Relaxed point defects in TiC3TaW (P3m1)

Each is one defect in a periodic cell, named by the atoms that it adds and removes. Nearby atoms may have rearranged, and its site needn't be the most stable one. Unless it was free, the lattice is the bulk crystal's, which may come from another functional.

One interstitial H atom (C21HTa7Ti7W7), relaxed in r2SCAN with the lattice free:
43
Lattice="0 0 -7.5923 -6.2203 -5.387 0 -1.5551 8.0804 0" pbc="T T T"
Ti -4.566 -2.635 -7.578
Ti -1.65 2.754 -7.578
Ti -1.555 7.973 -7.578
C -6.216 -1.797 -6.328
C -3.101 -1.785 -6.329
C -4.664 0.902 -6.333
C -1.55 0.907 -6.328
C -6.225 3.596 -6.328
C -3.118 3.599 -6.329
C -1.552 6.279 -6.329
Ta -6.219 -3.587 -5.049
Ta -4.655 -0.886 -5.04
Ta -1.556 -0.892 -5.046
Ta -6.217 1.788 -5.04
Ta -3.12 1.804 -5.04
Ta -4.664 4.49 -5.046
Ta -1.551 4.494 -5.046
C -6.22 0.035 -3.765
C -3.135 -0.013 -3.765
C -4.636 2.683 -3.765
C -4.666 -2.701 -3.726
C -0.007 0.012 -3.726
C -1.543 2.701 -3.726
C -3.109 5.391 -3.746
W -3.086 -1.778 -2.482
W -6.197 -1.688 -2.51
W -4.664 0.902 -2.48
W -1.654 0.869 -2.51
W -6.14 3.524 -2.51
W -3.131 3.608 -2.482
W -1.553 6.263 -2.482
C -6.219 -3.587 -1.369
C -4.646 -0.884 -1.243
C -1.543 -0.898 -1.243
C -6.219 1.779 -1.243
C -3.126 1.81 -1.243
C -4.665 4.504 -1.243
C -1.562 4.486 -1.243
H -6.219 -3.587 -0.242
Ti -6.213 -0.006 -0.005
Ti -3.103 0.014 -0.005
Ti -4.675 2.697 -0.005
Ti -3.109 5.391 -0.007
